Relaxed crystal structures

TiWCu (P4/nmm), relaxed in revTPSS:
{"group": "P4/nmm", "origin": 2, "cell": {"a": 3.127, "c": 8.793}, "sites": [["Ti", "2c", 0.25, 0.25, 0.2308], ["W", "2c", 0.25, 0.25, 0.5871], ["Cu", "2c", 0.25, 0.25, 0.9283]]}
